Relaxed crystal structures

Co5GaB2 (Immm), relaxed in r2SCAN:
{"group": "Immm", "cell": {"a": 2.799, "b": 5.481, "c": 10.281}, "sites": [["Co", "2a", 0, 0, 0], ["Co", "8l", 0, 0.252, 0.3529], ["Ga", "2d", 0.5, 0, 0.5], ["B", "4i", 0, 0, 0.2082]]}

Mn3Al5 (P4/mmm), no spin, relaxed in r2SCAN:
{"group": "P4/mmm", "cell": {"a": 2.998, "c": 11.317}, "sites": [["Al", "1a", 0, 0, 0], ["Mn", "2h", 0.5, 0.5, 0.1181], ["Al", "2g", 0, 0, 0.2354], ["Al", "2h", 0.5, 0.5, 0.3847], ["Mn", "1b", 0, 0, 0.5]]}
